Relaxed point defects in BaAl2O4 (P6322)

Each is one defect in a periodic cell, named by the atoms that it adds and removes. Nearby atoms may have rearranged, and its site needn't be the most stable one. Unless it was free, the lattice is the bulk crystal's, which may come from another functional.

N in place of one O atom (Al16Ba8NO31, charge +2, atomic moments summing to 0.7 μB), loosely relaxed in r2SCAN:
56
Lattice="-5.2034 0 8.8947 -5.2034 0 -8.8947 -5.2034 -9.0126 0" pbc="T T T"
Ba -5.284 -0.035 -6.681
Ba -7.841 -4.405 -6.583
Al -10.475 -6.02 -4.888
Al -7.779 -1.528 -4.873
O -8.555 -8.971 -4.628
O -8.759 -6.076 -4.541
O -5.865 -4.525 -4.495
O -8.725 -2.925 -4.436
O -6.11 -1.623 -4.402
Al -7.808 -7.476 -4.1
O -11.326 -7.351 -4.112
Al -5.109 -3.012 -4.055
Ba -4.875 -0.134 -2.364
O -7.797 -7.547 -2.334
Ba -7.836 -4.547 -2.3
O -4.881 -3.011 -2.293
O -10.482 -2.949 -2.242
O -12.787 -8.051 -1.797
N -12.512 -8.947 -0.74
Al -7.85 -7.5 -0.568
Al -10.455 -3.002 -0.486
Al -5.16 -3.023 -0.542
O -6.893 -2.904 -0.256
O -7.116 -9.007 -0.053
O -9.542 -7.42 -0.113
Al -13.085 -7.303 -0.105
O -6.953 -6.075 -0.106
O -9.698 -4.486 0.037
O -1.722 -2.897 0.017
O -9.532 -1.588 0
O -4.355 -7.362 0.052
O -4.516 -4.504 0.138
O -4.331 -1.601 0.055
Al -7.826 -1.551 0.256
O -12.013 -6.164 0.502
Al -5.338 -5.993 0.535
Al -2.638 -1.488 0.504
Al -10.25 -6.02 0.652
O -7.562 -1.179 1.939
Ba -7.691 -4.402 2.126
Ba -10.234 -8.986 2.294
O -5.488 -6.181 2.272
O -2.59 -1.432 2.265
O -9.804 -6.11 2.369
Al -7.742 -1.402 3.709
Al -10.269 -6.052 4.082
O -8.721 -2.812 4.109
O -11.348 -7.406 4.298
O -6.119 -1.584 4.338
O -5.98 -4.474 4.418
O -3.336 -0.063 4.602
Al -5.214 -2.975 4.896
Al -7.768 -7.647 5.139
O -8.854 -6.307 5.144
Ba -7.734 -4.346 6.612
Ba -5.352 -0.003 6.627

Rb in place of one Ba atom (Al16Ba7O32Rb, charge +1), loosely relaxed in r2SCAN:
56
Lattice="-5.2034 0 8.8947 -5.2034 0 -8.8947 -5.2034 -9.0126 0" pbc="T T T"
Ba -7.765 -4.647 -6.677
Rb -10.145 -8.917 -6.587
Al -7.796 -1.329 -5.147
Al -10.317 -6.029 -4.842
O -6.212 -1.665 -4.633
O -11.363 -7.356 -4.461
O -6.054 -4.549 -4.512
O -3.352 -0.09 -4.194
O -8.752 -6.238 -4.051
Al -5.31 -3.039 -4.04
Al -7.758 -7.648 -3.694
O -9.805 -2.964 -2.397
O -13.015 -7.59 -2.27
O -5.439 -3.03 -2.298
Ba -5.33 0 -2.304
Ba -7.698 -4.654 -2.112
O -7.531 -7.845 -1.916
Al -10.238 -3.008 -0.673
Al -5.306 -3.033 -0.561
Al -13.052 -7.514 -0.512
O -4.311 -1.624 -0.251
Al -7.854 -7.513 -0.242
O -4.34 -7.361 -0.14
O -12.131 -6.092 -0.06
O -4.513 -4.5 -0.055
O -9.553 -7.449 -0.011
O -9.699 -4.541 -0.038
O -9.487 -1.613 0.017
O -12.317 -8.994 0.067
O -6.921 -2.911 0.062
Al -2.668 -1.663 0.117
O -6.911 -6.18 0.319
Al -10.461 -6.03 0.464
Al -5.168 -6.015 0.575
Al -7.842 -1.5 0.565
O -2.003 -0.073 0.669
O -2.644 -1.006 1.809
O -10.519 -6.111 2.214
O -4.87 -5.938 2.308
Ba -7.793 -4.456 2.297
O -7.706 -1.544 2.321
Ba -5.386 -0.008 2.263
O -3.704 -2.662 3.689
Al -10.464 -6.049 3.965
Al -7.843 -1.549 4.077
O -8.586 -8.926 4.307
O -8.781 -6.068 4.444
O -5.878 -4.5 4.479
O -8.808 -2.962 4.469
O -11.347 -7.44 4.557
O -6.192 -1.635 4.644
Al -5.09 -2.972 4.794
Al -7.819 -7.46 4.875
Ba -7.873 -4.573 6.578
Ba -5.037 -0.051 6.642
O -6.795 -2.815 8.418

Mg in place of one Al atom (Al15Ba8MgO32, charge -1), loosely relaxed in r2SCAN:
56
Lattice="-5.2034 0 8.8947 -5.2034 0 -8.8947 -5.2034 -9.0126 0" pbc="T T T"
O -6.813 -2.808 -8.585
Ba -10.34 -8.868 -6.756
Ba -7.829 -4.482 -6.674
Al -10.332 -5.996 -4.896
Al -7.924 -1.513 -4.93
O -6.18 -1.642 -4.803
O -11.368 -7.386 -4.647
O -5.949 -4.51 -4.537
O -8.548 -8.976 -4.44
O -8.799 -6.142 -4.065
O -8.758 -2.838 -4.135
Al -5.317 -2.959 -4.029
Al -7.752 -7.527 -3.877
Ba -10.358 -8.983 -2.306
O -5.636 -2.816 -2.306
O -12.663 -7.461 -2.207
O -7.507 -7.71 -2.15
Ba -7.819 -4.501 -2.099
Al -5.212 -2.92 -0.593
Al -12.935 -7.552 -0.47
Al -10.484 -2.966 -0.483
Al -7.794 -7.517 -0.419
O -4.206 -1.518 -0.302
O -14.646 -7.561 -0.207
O -9.541 -7.39 -0.227
O -4.333 -4.363 -0.247
O -9.382 -1.645 -0.229
O -9.731 -4.489 -0.1
O -7.04 -6.05 0.111
O -7.006 -0.044 0.068
O -12.097 -6.163 0.22
O -6.773 -2.904 0.207
O -7.14 -8.95 0.351
Mg -5.136 -5.974 0.382
Al -10.364 -6.014 0.467
Al -7.81 -1.533 0.502
Al -2.708 -1.485 0.589
Ba -10.489 -8.974 2.187
O -10.073 -6.06 2.199
Ba -7.687 -4.546 2.226
O -8.075 -1.545 2.231
O -4.84 -5.973 2.287
O -3.18 -1.66 2.275
Al -10.353 -5.998 3.93
Al -7.88 -1.507 3.968
O -11.379 -7.366 4.293
O -6.155 -1.621 4.274
O -5.944 -4.507 4.435
O -8.543 -8.984 4.522
O -8.768 -6.111 4.649
O -8.78 -2.845 4.646
Al -7.745 -7.493 4.957
Al -5.289 -2.978 4.967
Ba -7.817 -4.536 6.703
O -5.609 -2.908 6.69
Ba -5.127 -0.027 6.665

Mg in place of one Al atom (Al15Ba8MgO32, charge +1), loosely relaxed in r2SCAN:
56
Lattice="-5.2034 0 8.8947 -5.2034 0 -8.8947 -5.2034 -9.0126 0" pbc="T T T"
Ba -10.288 -8.954 -6.821
Ba -7.48 -4.384 -6.592
O -7.332 -1.477 -6.615
O -11.493 -7.164 -5.196
Al -10.393 -5.818 -5.203
O -8.745 -6.178 -4.869
Al -7.685 -1.503 -4.863
O -8.784 -2.851 -4.653
O -3.458 -0.031 -4.475
O -5.982 -4.598 -4.261
Al -7.932 -7.509 -4.053
O -6.229 -1.801 -3.92
Al -5.177 -3.18 -3.635
O -12.362 -7.457 -2.389
O -8.157 -7.368 -2.321
O -10.329 -3.006 -2.277
Ba -7.906 -4.491 -2.212
Ba -5.078 -0.15 -2.096
O -4.961 -3.483 -1.863
Al -12.858 -7.551 -0.668
Al -7.964 -7.471 -0.567
Al -10.443 -3 -0.521
O -7.168 -8.99 -0.16
O -7.11 -6.03 -0.155
Al -5.227 -3.044 -0.183
O -1.735 -2.882 -0.115
Mg -5.265 -6.085 0.014
O -6.936 -2.94 0.019
O -9.521 -1.606 -0.022
O -7.049 -0.06 -0.031
O -9.588 -7.479 0.086
O -12.152 -6.135 0.093
O -9.781 -4.514 0.05
O -4.28 -1.681 0.315
Al -7.848 -1.523 0.484
Al -2.541 -1.477 0.545
Al -10.468 -6.049 0.553
O -4.553 -4.431 0.906
O -5.286 -5.366 1.857
Ba -7.945 -4.554 2.203
O -7.92 -1.565 2.237
O -10.397 -6.019 2.324
Ba -5.266 -0.001 2.303
Al -7.893 -1.545 3.992
Al -10.431 -6.082 4.093
O -8.457 -8.999 4.443
O -5.956 -4.463 4.419
O -6.2 -1.588 4.444
O -11.411 -7.474 4.505
O -8.786 -6.155 4.641
O -8.776 -2.922 4.617
Al -7.658 -7.48 4.799
Al -5.199 -2.954 4.86
Ba -7.605 -4.582 6.617
Ba -5.258 -0.049 6.593
O -9.383 -7.478 8.385

Mg in place of one Al atom (Al15Ba8MgO32, atomic moments summing to 0.9 μB), loosely relaxed in r2SCAN:
56
Lattice="-5.2034 0 8.8947 -5.2034 0 -8.8947 -5.2034 -9.0126 0" pbc="T T T"
O -6.815 -2.827 -8.593
Ba -10.36 -8.942 -6.737
Ba -7.795 -4.468 -6.658
Al -10.335 -5.995 -4.882
Al -7.919 -1.51 -4.92
O -6.174 -1.628 -4.765
O -11.361 -7.382 -4.61
O -5.956 -4.504 -4.54
O -8.548 -8.977 -4.425
O -8.773 -6.129 -4.122
O -8.748 -2.839 -4.131
Al -5.304 -2.964 -4.031
Al -7.743 -7.522 -3.888
Ba -10.354 -9.004 -2.3
O -5.599 -2.837 -2.303
O -7.525 -7.673 -2.15
O -12.697 -7.455 -2.21
Ba -7.819 -4.476 -2.123
Al -5.219 -2.913 -0.58
Al -12.908 -7.547 -0.465
Al -10.478 -2.97 -0.483
Al -7.817 -7.543 -0.419
O -4.21 -1.52 -0.284
O -14.629 -7.558 -0.209
O -9.553 -7.394 -0.213
O -4.349 -4.367 -0.238
O -9.4 -1.631 -0.207
O -9.713 -4.49 -0.106
O -7.037 -6.082 0.132
O -7.003 -0.043 0.067
O -12.101 -6.143 0.209
O -6.796 -2.91 0.182
O -7.13 -8.964 0.332
Mg -5.137 -5.978 0.368
Al -10.368 -6.005 0.466
Al -7.814 -1.528 0.498
Al -2.703 -1.498 0.587
Ba -10.471 -8.975 2.19
O -10.098 -6.041 2.199
Ba -7.753 -4.49 2.249
O -8.058 -1.54 2.232
O -4.895 -6.04 2.279
O -3.144 -1.665 2.28
Al -10.355 -5.993 3.933
Al -7.868 -1.5 3.973
O -11.362 -7.37 4.307
O -6.146 -1.61 4.283
O -5.935 -4.498 4.408
O -8.544 -8.978 4.514
O -8.759 -6.091 4.629
O -8.772 -2.851 4.622
Al -7.765 -7.484 4.951
Al -5.281 -2.975 4.96
Ba -5.152 -0.052 6.64
Ba -7.824 -4.513 6.697
O -5.594 -2.912 6.687

Zn in place of one Al atom (Al15Ba8O32Zn, charge -1), loosely relaxed in r2SCAN:
56
Lattice="-5.2034 0 8.8947 -5.2034 0 -8.8947 -5.2034 -9.0126 0" pbc="T T T"
O -6.861 -2.819 -8.68
Ba -10.364 -8.857 -6.772
Ba -7.899 -4.492 -6.721
Al -7.904 -1.504 -4.954
Al -10.349 -6.003 -4.887
O -5.887 -4.488 -4.784
O -6.167 -1.621 -4.757
O -11.374 -7.39 -4.603
O -8.558 -8.965 -4.476
O -8.744 -2.851 -4.208
O -8.794 -6.134 -4.096
Al -5.305 -2.997 -4.085
Al -7.741 -7.52 -3.928
Ba -5.181 -0.002 -2.368
O -5.613 -2.997 -2.349
O -7.44 -7.71 -2.216
O -12.684 -7.444 -2.189
O -10.668 -3.017 -2.186
Ba -7.901 -4.51 -2.104
Al -5.23 -2.96 -0.624
Al -12.909 -7.553 -0.45
Al -7.795 -7.524 -0.505
O -9.541 -7.352 -0.403
Al -10.474 -2.982 -0.445
O -4.232 -1.543 -0.352
O -14.618 -7.597 -0.158
O -4.298 -4.349 -0.176
O -9.42 -1.627 -0.158
O -9.715 -4.472 0.034
O -6.991 -0.069 0.03
O -7.071 -6.048 0.055
O -6.81 -2.921 0.134
O -7.152 -8.953 0.271
O -12.063 -6.187 0.269
Zn -5.161 -5.992 0.33
Al -10.321 -6.054 0.464
Al -7.809 -1.538 0.498
Al -2.725 -1.481 0.531
O -9.905 -6.261 2.158
Ba -7.651 -4.57 2.191
O -3.132 -1.621 2.238
O -7.983 -1.542 2.236
Ba -5.303 -0.003 2.182
O -4.901 -6.006 2.292
Al -10.319 -6.026 3.85
Al -7.863 -1.499 3.978
O -11.388 -7.357 4.21
O -5.949 -4.5 4.42
O -6.15 -1.604 4.367
O -8.537 -8.989 4.534
O -8.787 -6.103 4.682
O -8.765 -2.826 4.66
Al -7.763 -7.484 4.975
Al -5.263 -2.992 4.968
Ba -7.824 -4.513 6.697
Ba -5.106 -0.029 6.678

Zn in place of one Al atom (Al15Ba8O32Zn, charge +1), loosely relaxed in r2SCAN:
56
Lattice="-5.2034 0 8.8947 -5.2034 0 -8.8947 -5.2034 -9.0126 0" pbc="T T T"
Ba -10.282 -8.979 -6.78
Ba -7.517 -4.39 -6.607
O -7.354 -1.465 -6.63
O -11.484 -7.168 -5.171
Al -10.389 -5.815 -5.211
O -8.742 -6.191 -4.889
Al -7.691 -1.5 -4.881
O -8.775 -2.858 -4.645
O -3.44 -0.031 -4.44
O -5.983 -4.58 -4.278
Al -7.921 -7.499 -4.046
O -6.207 -1.769 -3.978
Al -5.171 -3.155 -3.675
O -12.421 -7.471 -2.373
O -8.141 -7.324 -2.315
O -10.312 -2.989 -2.268
Ba -7.885 -4.458 -2.207
Ba -5.093 -0.167 -2.104
O -4.962 -3.405 -1.907
Al -12.84 -7.553 -0.639
Al -7.988 -7.478 -0.567
Al -10.43 -2.998 -0.516
O -7.174 -8.986 -0.179
Al -5.218 -3.073 -0.203
O -7.172 -6.017 -0.08
Zn -5.365 -6.261 -0.015
O -9.77 -4.516 0.043
O -6.925 -2.947 0.027
O -9.507 -1.61 -0.003
O -7.026 -0.066 -0.032
O -9.61 -7.487 0.074
O -12.145 -6.124 0.084
O -4.281 -1.7 0.314
Al -7.83 -1.525 0.491
Al -2.546 -1.477 0.532
Al -10.464 -6.043 0.551
O -4.549 -4.512 0.804
O -5.31 -5.248 1.878
Ba -7.966 -4.519 2.228
O -7.889 -1.539 2.244
O -10.408 -6.017 2.317
Ba -5.254 -0.004 2.304
Al -7.874 -1.534 3.999
Al -10.435 -6.069 4.085
O -8.462 -8.997 4.437
O -11.401 -7.466 4.513
O -5.948 -4.477 4.454
O -6.182 -1.589 4.45
O -8.789 -6.146 4.631
O -8.763 -2.922 4.583
Al -7.666 -7.475 4.8
Al -5.19 -2.961 4.871
Ba -7.63 -4.578 6.62
Ba -5.223 -0.065 6.574
O -9.364 -7.556 8.51
O -6.927 -2.878 8.777

Zn in place of one Al atom (Al15Ba8O32Zn, atomic moments summing to 0.9 μB), loosely relaxed in r2SCAN:
56
Lattice="-5.2034 0 8.8947 -5.2034 0 -8.8947 -5.2034 -9.0126 0" pbc="T T T"
O -6.9 -2.869 -8.687
Ba -10.403 -8.967 -6.731
Ba -7.874 -4.482 -6.63
Al -10.354 -6.012 -4.873
Al -7.882 -1.482 -4.888
O -5.874 -4.479 -4.798
O -11.366 -7.397 -4.561
O -6.15 -1.614 -4.624
O -8.556 -8.962 -4.466
O -8.768 -6.098 -4.173
O -8.747 -2.861 -4.235
Al -5.266 -3.023 -4.054
Al -7.738 -7.499 -3.966
O -5.483 -3.141 -2.307
Ba -5.158 -0.014 -2.345
O -7.474 -7.62 -2.241
O -10.708 -2.986 -2.21
O -12.601 -7.34 -2.149
Ba -7.903 -4.516 -2.136
Al -5.279 -2.971 -0.572
Al -7.787 -7.523 -0.52
Al -10.503 -2.991 -0.464
Al -12.87 -7.536 -0.426
O -14.612 -7.542 -0.253
O -9.527 -7.369 -0.346
O -4.258 -1.585 -0.261
O -9.488 -1.612 -0.132
O -9.729 -4.484 -0.016
O -4.382 -4.35 0.03
O -7.014 -0.079 0.018
O -7.045 -6.042 0.052
O -6.889 -2.923 0.082
O -7.113 -8.982 0.165
O -12.059 -6.217 0.393
Zn -5.163 -6.039 0.382
Al -10.312 -6.048 0.498
Al -7.861 -1.531 0.483
Al -2.701 -1.483 0.542
Ba -10.488 -8.994 2.174
O -9.835 -6.231 2.178
Ba -7.709 -4.517 2.211
O -8.014 -1.547 2.224
O -4.953 -6.168 2.289
O -2.998 -1.514 2.275
Al -10.3 -6.024 3.859
Al -7.854 -1.487 3.964
O -11.384 -7.352 4.179
O -6.136 -1.595 4.319
O -5.934 -4.494 4.364
O -8.515 -8.989 4.646
O -8.735 -2.831 4.641
O -8.795 -6.096 4.737
Al -5.269 -2.985 4.945
Al -7.764 -7.463 5.033
Ba -7.866 -4.468 6.705
Ba -5.182 -0.058 6.656

Na in place of one Al atom (Al15Ba8NaO32, charge -2), loosely relaxed in r2SCAN:
56
Lattice="-5.2034 0 8.8947 -5.2034 0 -8.8947 -5.2034 -9.0126 0" pbc="T T T"
O -6.501 -2.484 -8.374
Ba -7.856 -4.559 -6.77
Ba -10.392 -8.752 -6.666
O -10.078 -5.954 -6.426
Al -7.96 -1.526 -4.885
Al -10.251 -5.985 -4.709
O -6.229 -1.634 -4.635
O -8.476 -8.974 -4.469
O -5.957 -4.506 -4.474
O -11.293 -7.366 -4.408
Al -5.287 -2.97 -3.991
O -8.715 -6.164 -3.903
O -8.874 -2.65 -3.904
Al -7.675 -7.561 -3.799
Ba -10.351 -9.011 -2.302
O -12.923 -7.529 -2.218
O -5.449 -2.859 -2.233
O -7.465 -7.86 -2.063
Ba -7.791 -4.38 -2.043
Al -10.536 -2.923 -0.665
O -9.028 -2.061 -0.665
O -10.201 -4.624 -0.626
Al -13.016 -7.725 -0.459
Al -5.007 -2.897 -0.511
Al -7.889 -7.469 -0.371
O -9.654 -7.424 -0.268
O -4.07 -1.434 -0.27
O -14.68 -7.967 -0.096
O -3.999 -4.235 -0.15
O -6.912 -0.169 -0.071
O -7.324 -5.899 0.065
O -12.223 -6.349 0.268
Na -5.151 -6.01 0.294
Al -10.493 -6.03 0.353
O -6.527 -2.905 0.373
Al -7.735 -1.631 0.415
O -7.362 -8.738 0.729
Al -2.636 -1.408 0.723
Ba -10.402 -8.961 2.078
O -10.176 -5.866 2.092
O -8.27 -1.508 2.08
Ba -7.468 -4.589 2.296
O -3.208 -1.829 2.342
Al -7.925 -1.507 3.807
Al -10.352 -5.942 3.852
O -6.191 -1.717 3.951
O -8.534 -8.915 4.339
O -11.318 -7.341 4.314
O -8.71 -6.078 4.466
O -8.782 -2.851 4.53
O -5.877 -4.514 4.644
Al -7.761 -7.475 4.925
Al -5.403 -2.878 4.992
O -5.998 -2.569 6.629
Ba -5.025 -0.02 6.583
Ba -7.803 -4.619 6.671

Na in place of one Al atom (Al15Ba8NaO32), relaxed in r2SCAN:
56
Lattice="-5.2034 0 8.8947 -5.2034 0 -8.8947 -5.2034 -9.0126 0" pbc="T T T"
Ba -10.312 -8.726 -7.099
Ba -7.527 -4.436 -6.56
O -7.327 -1.522 -6.556
Al -10.395 -5.807 -5.172
O -11.448 -7.193 -5.139
Al -7.671 -1.538 -4.805
O -8.669 -8.971 -4.602
O -8.777 -6.088 -4.627
O -8.806 -2.861 -4.609
O -5.922 -4.6 -4.288
Al -7.901 -7.503 -4.058
O -6.307 -1.888 -3.739
Al -5.178 -3.217 -3.534
O -12.287 -7.47 -2.365
O -7.951 -7.536 -2.304
O -10.466 -2.971 -2.327
Ba -7.941 -4.508 -2.2
Ba -5.034 -0.159 -2.111
O -4.956 -3.664 -1.768
Al -12.845 -7.609 -0.656
Al -10.489 -2.986 -0.567
Al -7.933 -7.466 -0.527
Na -5.088 -5.797 -0.344
O -7.207 -5.988 -0.072
O -9.832 -4.527 -0.082
Al -5.266 -3.072 -0.129
O -6.982 -2.905 -0.09
O -1.76 -2.907 -0.08
O -9.549 -1.602 -0.108
O -7.194 -8.996 -0.039
O -9.626 -7.488 -0.025
O -12.182 -6.166 0.133
O -7.007 -0.079 0.057
O -4.281 -1.705 0.299
Al -10.467 -6.051 0.503
Al -7.898 -1.532 0.459
Al -2.548 -1.51 0.612
O -4.778 -4.108 1.347
O -5.06 -5.48 1.889
Ba -7.804 -4.602 2.042
O -8.037 -1.689 2.202
O -10.295 -5.991 2.267
Ba -5.247 -0.001 2.271
Al -7.955 -1.523 3.945
Al -10.369 -6.067 4.033
O -6.015 -4.428 4.341
O -6.229 -1.555 4.326
O -11.41 -7.433 4.379
O -3.225 -0.006 4.482
O -8.759 -6.19 4.665
Al -7.617 -7.507 4.833
Al -5.256 -2.923 4.806
O -8.78 -2.793 4.83
Ba -7.557 -4.61 6.6
Ba -5.311 -0.014 6.568
O -9.354 -7.661 8.352

Na in place of one Al atom (Al15Ba8NaO32, charge -1, atomic moments summing to 0.8 μB), loosely relaxed in r2SCAN:
56
Lattice="-5.2034 0 8.8947 -5.2034 0 -8.8947 -5.2034 -9.0126 0" pbc="T T T"
O -6.617 -2.71 -8.429
Ba -10.403 -8.813 -6.685
Ba -7.831 -4.567 -6.683
Al -7.948 -1.506 -4.858
Al -10.3 -5.987 -4.735
O -6.219 -1.625 -4.582
O -8.478 -8.977 -4.485
O -5.958 -4.514 -4.522
O -11.298 -7.396 -4.441
O -8.693 -6.127 -4.095
Al -5.276 -2.991 -4.022
O -8.858 -2.718 -3.973
Al -7.668 -7.532 -3.911
O -5.374 -2.977 -2.255
Ba -5.126 -0.027 -2.34
O -7.466 -7.726 -2.167
O -12.84 -7.399 -2.182
Ba -7.799 -4.431 -2.121
O -10.118 -4.679 -0.669
Al -10.554 -2.996 -0.677
O -9.138 -2.001 -0.607
Al -5.075 -2.916 -0.516
Al -12.935 -7.704 -0.447
Al -7.854 -7.526 -0.447
O -4.092 -1.497 -0.265
O -9.602 -7.475 -0.238
O -6.886 -0.205 -0.16
O -14.602 -7.947 -0.072
O -4.055 -4.239 -0.043
O -7.313 -5.96 0.071
Na -5.158 -6.05 0.257
O -6.621 -2.949 0.285
O -7.161 -8.875 0.43
O -12.152 -6.394 0.396
Al -10.425 -6.047 0.367
Al -7.765 -1.619 0.375
Al -2.612 -1.467 0.668
Ba -10.452 -8.987 2.08
O -10.045 -5.824 2.078
O -8.203 -1.445 2.061
Ba -7.523 -4.553 2.299
O -3.124 -1.698 2.336
O -5.012 -5.961 2.42
Al -10.32 -5.942 3.817
Al -7.905 -1.5 3.793
O -6.176 -1.726 3.953
O -11.321 -7.339 4.19
O -8.544 -8.931 4.474
O -8.711 -6.076 4.503
O -8.778 -2.853 4.477
O -5.912 -4.53 4.645
Al -7.761 -7.463 4.968
Al -5.393 -2.902 4.978
Ba -7.858 -4.549 6.633
O -5.987 -2.594 6.615
Ba -5.065 -0.024 6.649

Pd in place of one Al atom (Al15Ba8O32Pd, charge -1), loosely relaxed in r2SCAN:
56
Lattice="-5.2034 0 8.8947 -5.2034 0 -8.8947 -5.2034 -9.0126 0" pbc="T T T"
O -8.689 -7.112 -7.718
Ba -7.872 -4.676 -6.801
Ba -5.097 -0.153 -6.731
Al -7.784 -1.451 -4.92
Al -10.653 -6.199 -4.831
O -8.906 -6.239 -4.624
O -8.688 -2.904 -4.537
O -6.1 -1.586 -4.479
O -5.966 -4.493 -4.431
O -3.302 -0.095 -4.422
Al -7.876 -7.516 -4.043
Al -5.152 -2.985 -4.044
O -11.486 -7.152 -3.61
O -7.852 -7.401 -2.279
Ba -7.758 -4.507 -2.253
O -10.427 -3.099 -2.31
O -4.954 -2.888 -2.316
Ba -5.099 -0.038 -2.146
Al -5.097 -3.069 -0.575
Al -10.354 -2.993 -0.551
Al -7.772 -7.424 -0.507
O -11.869 -6.053 -0.374
Al -13.005 -7.388 -0.328
O -4.313 -4.6 -0.258
O -12.195 -8.956 -0.172
O -6.8 -2.864 -0.21
O -9.393 -1.567 -0.157
O -7.035 -8.981 -0.144
O -7.06 -5.893 -0.043
O -9.571 -4.451 -0.017
O -9.425 -7.43 0.058
O -11.981 -2.815 0.064
O -4.238 -1.675 0.076
Al -7.702 -1.467 0.33
Al -10.331 -5.969 0.4
Al -2.562 -1.437 0.504
Pd -5.231 -6.139 0.789
Ba -7.779 -4.602 2.143
O -7.661 -1.45 2.086
Ba -10.38 -8.948 2.18
O -10.499 -5.953 2.155
O -2.593 -1.248 2.239
O -6.076 -6.845 2.533
Al -7.748 -1.54 3.833
Al -10.453 -5.99 3.915
O -5.911 -4.504 4.186
O -8.741 -2.932 4.184
O -11.4 -7.394 4.366
O -8.792 -6.151 4.423
O -6.09 -1.647 4.373
O -3.322 -0.03 4.682
Al -5.16 -3.065 4.819
Al -8.005 -7.479 5.262
Ba -7.779 -4.542 6.592
Ba -5.378 -0.094 6.554
O -8.556 -7.378 6.959

Pd in place of one Al atom (Al15Ba8O32Pd, charge +1, atomic moments summing to 1.8 μB), loosely relaxed in r2SCAN:
56
Lattice="-5.2034 0 8.8947 -5.2034 0 -8.8947 -5.2034 -9.0126 0" pbc="T T T"
O -8.863 -7.188 -7.9
Ba -7.72 -4.492 -6.675
Ba -5.126 -0.287 -6.642
Al -7.774 -1.465 -4.891
Al -10.59 -6.141 -4.824
O -8.851 -6.209 -4.677
O -5.971 -4.495 -4.462
O -8.679 -2.913 -4.498
O -6.107 -1.602 -4.371
O -3.321 -0.066 -4.408
Al -7.852 -7.502 -4.048
Al -5.152 -3.017 -3.99
O -11.462 -7.19 -3.729
O -7.842 -7.375 -2.283
Ba -7.794 -4.457 -2.303
O -10.445 -3.106 -2.327
O -4.985 -3.054 -2.249
Ba -5.096 -0.053 -2.189
Al -10.36 -3.007 -0.569
Al -7.809 -7.486 -0.534
Al -5.147 -3.007 -0.519
Al -12.97 -7.438 -0.432
O -11.927 -6.055 -0.318
O -12.206 -8.985 -0.172
O -7.013 -8.976 -0.092
O -9.559 -4.477 -0.056
O -6.83 -2.889 -0.122
O -9.425 -1.577 -0.142
O -9.435 -7.419 0.05
O -6.978 -5.976 -0.036
O -4.375 -4.563 -0.041
O -12.001 -2.858 0.023
O -4.223 -1.651 0.065
Al -10.351 -5.969 0.4
Al -7.745 -1.475 0.363
Al -2.537 -1.463 0.502
Pd -5.223 -6.113 0.731
O -7.741 -1.429 2.118
Ba -10.358 -8.983 2.199
O -10.498 -5.926 2.151
Ba -7.905 -4.489 2.207
O -2.523 -1.375 2.251
O -5.972 -6.711 2.441
Al -10.439 -5.999 3.91
Al -7.753 -1.512 3.869
O -5.908 -4.48 4.15
O -8.729 -2.907 4.275
O -6.08 -1.622 4.349
O -11.378 -7.404 4.358
O -8.764 -6.115 4.38
O -3.326 -0.009 4.605
Al -5.168 -3.042 4.808
Al -7.996 -7.467 5.187
Ba -5.372 -0.128 6.53
Ba -7.73 -4.504 6.562
O -8.533 -7.359 6.89

Pd in place of one Al atom (Al15Ba8O32Pd, charge +3), loosely relaxed in r2SCAN:
56
Lattice="-5.2034 0 8.8947 -5.2034 0 -8.8947 -5.2034 -9.0126 0" pbc="T T T"
Ba -5.342 -0.077 -6.707
O -9.614 -6.304 -6.592
Ba -7.583 -4.393 -6.584
Al -10.377 -6.041 -4.942
Al -7.816 -1.484 -4.948
O -11.366 -7.416 -4.628
O -5.928 -4.492 -4.451
O -8.742 -2.894 -4.488
O -6.16 -1.605 -4.363
O -8.765 -6.099 -4.301
O -8.429 -8.988 -4.048
Al -5.219 -3.003 -3.879
Al -7.706 -7.417 -3.82
O -10.561 -3.068 -2.371
Ba -10.452 -8.997 -2.277
O -12.877 -7.511 -2.28
Ba -7.902 -4.315 -2.288
O -7.429 -7.056 -2.102
O -5.271 -3.129 -2.119
Al -10.507 -3.006 -0.605
Al -12.949 -7.546 -0.55
Al -7.778 -7.546 -0.472
Al -5.358 -2.864 -0.415
O -1.898 -0.104 -0.216
O -9.462 -7.348 -0.089
O -9.719 -4.484 -0.089
O -1.776 -2.961 -0.085
O -9.571 -1.603 -0.13
O -12.156 -6.123 0.043
O -4.356 -1.539 0.049
O -7.115 -0.03 0.028
O -6.995 -2.896 0.129
Al -10.437 -5.984 0.444
Al -2.645 -1.54 0.44
Pd -5.083 -5.976 0.528
O -4.527 -4.213 0.467
Al -7.955 -1.477 0.531
O -6.857 -6.564 0.788
Ba -10.443 -8.971 2.212
O -10.362 -5.955 2.194
O -2.521 -1.483 2.187
Ba -8.024 -4.337 2.329
O -8.133 -1.387 2.285
Al -10.388 -6 3.957
Al -7.87 -1.421 4.033
O -5.949 -4.512 4.138
O -6.139 -1.619 4.243
O -8.589 -8.998 4.4
O -11.33 -7.405 4.356
O -8.727 -6.078 4.467
O -8.734 -2.849 4.585
Al -5.244 -3.026 4.76
Al -7.812 -7.507 4.86
Ba -5.247 -0.109 6.475
Ba -7.792 -4.509 6.581
O -9.575 -7.513 8.613
